Relaxed structures from a DFT study of these cases:
- the reaction La* + THF(g) → La(THF)* at a top La atom (originally bonded to 9 F) on LaF3(0001)
- the reaction La(THF)* + 3 F* → La vacancy + LaF3(THF)(g) at a top La atom (originally bonded to 9 F) on LaF3(0001)
- the reaction La* + 3 F* → La vacancy + LaF3(g) at a top La atom (originally bonded to 9 F) on LaF3(0001)
- the reaction La* + 3 F* + THF(g) → La vacancy + LaF3(THF)(g) at a top La atom (originally bonded to 9 F) on LaF3(0001)
- the etch reaction LaF3(s) + THF(g) → LaF3(THF)(g) of bulk LaF3 (P-3c1)
- a top La atom (originally bonded to 9 F) carrying 1 THF on LaF3(0001)

They can include metastable forms and reference structures, such as a clean host or a free molecule. Learned potentials proposed many of the starting structures, and made any amorphous part.

A slab (C4F81H8La27O), relaxed in r2SCAN+rVV10 with the first 24 atoms held:
121
Lattice="12.3864 0 0 6.1932 10.727 0 0 0 30" pbc="T T F"
F 9.851 0.834 6.003
F 6.738 0.966 6.004
F 1.99 1.778 6.003
F 3.66 4.408 6.004
F 12.938 4.535 6
F 8.18 5.353 6.004
F 9.845 7.982 6
F 6.738 8.114 6.003
F 14.376 8.937 6
F 10.323 3.577 6.57
F 16.513 7.152 6.57
F 10.322 10.725 6.57
F 0 0 7.025
F 6.193 3.575 7.03
F 12.386 7.151 7.018
La 8.314 2.275 7.205
La 4.007 2.389 7.205
La 12.455 2.486 7.204
La 14.505 5.848 7.205
La 10.198 5.968 7.205
La 6.259 6.062 7.205
La 8.312 9.424 7.204
La 16.392 9.543 7.204
La 12.455 9.638 7.205
F 8.257 0 8.025
F 2.065 3.576 8.024
F 8.258 7.151 8.023
F 2.288 0.909 8.412
F 5.834 1.136 8.413
F 10.455 1.524 8.409
F 8.484 4.487 8.412
F 12.03 4.717 8.406
F 4.26 5.105 8.421
F 14.673 8.063 8.405
F 5.837 8.293 8.408
F 10.454 8.673 8.408
F 8.079 2.17 9.605
F 12.66 2.338 9.605
F 4.032 2.646 9.607
F 14.263 5.755 9.604
F 6.472 5.92 9.603
F 10.233 6.221 9.608
F 8.081 9.318 9.607
F 12.655 9.479 9.607
F 16.42 9.792 9.603
F 4.126 0.002 10.347
F 10.319 3.577 10.346
F 4.129 7.146 10.356
La 2.113 1.207 10.849
La 6.168 1.16 10.849
La 10.291 1.225 10.832
La 12.365 4.732 10.835
La 8.3 4.78 10.838
La 6.177 8.304 10.83
La 14.494 8.35 10.828
La 10.294 8.38 10.838
La 4.099 4.789 10.853
F 0.002 0.002 10.999
F 6.196 3.582 10.993
F 12.385 7.156 11.014
F 14.443 3.583 11.275
F 8.257 7.156 11.273
F 14.445 10.726 11.268
F 4.175 2.106 12.066
F 12.103 2.497 12.054
F 8.485 2.576 12.055
F 10.361 5.667 12.059
F 5.921 6.058 12.051
F 14.68 6.139 12.05
F 16.561 9.256 12.052
F 8.501 9.728 12.063
F 12.09 9.652 12.062
F 10.276 0.907 13.258
F 6.479 1.301 13.266
F 1.816 1.372 13.266
F 4.097 4.493 13.302
F 12.641 4.897 13.265
F 8.029 4.956 13.272
F 10.279 8.047 13.274
F 6.478 8.439 13.254
F 14.201 8.507 13.253
F 16.513 7.174 13.641
F 4.124 0.013 13.715
F 10.319 3.572 13.669
La 6.085 6.043 14.448
La 14.557 6.031 14.444
La 8.363 2.427 14.456
La 12.286 2.445 14.453
La 10.307 5.83 14.467
La 16.501 9.426 14.455
La 8.363 9.576 14.465
La 12.288 9.595 14.463
La 4.114 2.269 14.554
F 18.563 10.719 14.833
F 6.204 3.591 14.858
F 14.429 3.599 14.919
F 12.379 7.143 14.877
F 14.464 10.72 14.93
F 8.255 7.141 14.963
F 2.495 0.853 15.698
F 5.744 0.864 15.692
F 10.335 1.785 15.682
F 8.784 4.431 15.697
F 11.847 4.458 15.695
F 4.131 5.494 15.708
F 14.953 8.048 15.675
F 5.667 8.071 15.675
F 10.332 8.951 15.697
O 4.148 2.894 17.04
H 2.255 3.68 17.29
H 5.729 4.168 17.438
H 6.075 2.419 17.57
C 5.348 3.202 17.785
C 2.982 3.114 17.871
H 2.561 2.135 18.119
H 3.551 4.922 18.895
C 3.499 3.849 19.094
C 4.906 3.271 19.234
H 4.866 2.269 19.669
H 5.571 3.887 19.839
H 2.87 3.686 19.969

A slab (C4F81H8La27O), relaxed in r2SCAN+rVV10 with the first 24 atoms held:
121
Lattice="12.3864 0 0 6.1932 10.727 0 0 0 30" pbc="T T F"
F 9.851 0.834 6.003
F 6.738 0.966 6.004
F 1.99 1.778 6.003
F 3.66 4.408 6.004
F 12.938 4.535 6
F 8.18 5.353 6.004
F 9.845 7.982 6
F 6.738 8.114 6.003
F 14.376 8.937 6
F 10.323 3.577 6.57
F 16.513 7.152 6.57
F 10.322 10.725 6.57
F 0 0 7.025
F 6.193 3.575 7.03
F 12.386 7.151 7.018
La 8.314 2.275 7.205
La 4.007 2.389 7.205
La 12.455 2.486 7.204
La 14.505 5.848 7.205
La 10.198 5.968 7.205
La 6.259 6.062 7.205
La 8.312 9.424 7.204
La 16.392 9.543 7.204
La 12.455 9.638 7.205
F 8.258 0 8.011
F 2.065 3.576 8.009
F 8.258 7.151 8.009
F 2.273 0.898 8.417
F 5.83 1.154 8.418
F 10.472 1.518 8.41
F 8.472 4.476 8.415
F 12.027 4.734 8.411
F 4.276 5.099 8.425
F 14.661 8.051 8.409
F 5.835 8.309 8.408
F 10.469 8.668 8.411
F 8.114 2.133 9.602
F 12.675 2.386 9.607
F 3.977 2.635 9.61
F 14.296 5.719 9.608
F 6.488 5.97 9.604
F 10.187 6.211 9.609
F 8.114 9.282 9.608
F 12.668 9.521 9.608
F 16.378 9.78 9.603
F 4.126 0.006 10.375
F 10.318 3.576 10.377
F 4.128 7.145 10.384
La 6.182 1.154 10.849
La 10.281 1.215 10.829
La 12.374 4.726 10.838
La 8.298 4.793 10.837
La 6.187 8.298 10.828
La 10.282 8.376 10.836
La 14.493 8.36 10.832
F 0.005 0.003 10.884
La 2.113 1.223 10.851
F 6.193 3.582 10.86
La 4.086 4.783 10.856
F 12.383 7.155 10.91
F 14.441 3.584 11.302
F 8.258 7.156 11.294
F 14.446 10.723 11.282
F 4.246 2.136 12.073
F 12.097 2.426 12.058
F 8.419 2.613 12.055
F 10.42 5.692 12.065
F 5.91 5.984 12.058
F 14.628 6.18 12.063
F 16.624 9.283 12.056
F 12.081 9.589 12.065
F 8.446 9.772 12.068
F 6.542 8.331 13.244
F 10.146 0.907 13.252
F 6.536 1.189 13.27
F 1.893 1.498 13.277
F 3.971 4.489 13.309
F 12.695 4.792 13.274
F 8.083 5.047 13.27
F 10.171 8.052 13.277
F 14.262 8.613 13.256
F 16.516 7.178 13.639
F 4.117 0.012 13.711
F 10.313 3.569 13.656
La 8.373 2.393 14.452
La 12.302 2.478 14.454
La 10.274 5.831 14.469
La 14.576 5.998 14.463
La 6.108 6.067 14.455
La 16.465 9.434 14.459
La 8.369 9.536 14.465
La 12.3 9.618 14.465
La 4.07 2.276 14.556
F 12.375 0.001 14.664
F 6.192 3.58 14.726
F 12.378 7.141 14.747
F 14.414 3.599 15.075
F 8.259 7.136 15.075
F 14.455 10.721 15.059
F 2.475 0.8 15.704
F 5.705 0.892 15.697
F 10.38 1.766 15.671
F 8.743 4.392 15.69
F 11.801 4.494 15.697
F 4.189 5.513 15.698
F 14.931 8.017 15.676
F 5.676 8.138 15.658
F 10.368 8.946 15.703
O 4.119 2.926 17.051
H 6.166 2.923 17.137
H 2.215 2.291 17.464
C 5.329 3.013 17.824
C 3.098 2.607 18.012
H 5.354 4 18.299
H 3.572 0.549 18.386
H 5.835 1.028 18.543
H 2.879 3.511 18.593
C 3.731 1.516 18.864
C 5.234 1.881 18.853
H 5.587 2.212 19.83
H 3.308 1.482 19.868

A molecule (C4F3H8LaO), relaxed in r2SCAN+rVV10:
17
C4F3H8LaO
La -2.051 1.14 1.667
F -1.37 -0.356 3.046
F -0.811 2.867 1.389
F -4.145 1.327 1.306
O -0.743 -0.025 -0.176
C 0.11 0.769 -1.063
C 1.366 -0.066 -1.282
C 1.387 -0.986 -0.06
C -0.084 -1.288 0.121
H -0.447 0.961 -1.981
H 0.31 1.713 -0.552
H 2.256 0.556 -1.364
H 1.279 -0.658 -2.195
H 1.77 -0.459 0.817
H 1.982 -1.885 -0.213
H -0.438 -2.038 -0.594
H -0.371 -1.572 1.134

A molecule (C4F3H8LaO), relaxed in r2SCAN+rVV10:
17
C4F3H8LaO
La -0.881 2.272 1.551
F -2.076 2.664 -0.184
F -1.553 0.725 2.876
F 0.256 3.876 2.378
O 0.461 0.533 0.256
C 0.594 -0.805 0.816
C -0.045 -1.706 -0.219
C 0.398 -1.042 -1.524
C 0.308 0.442 -1.197
H 1.659 -1.02 0.942
H 0.094 -0.802 1.785
H 0.286 -2.739 -0.131
H -1.133 -1.679 -0.118
H 1.427 -1.322 -1.756
H -0.228 -1.308 -2.374
H 1.098 1.037 -1.655
H -0.664 0.873 -1.448
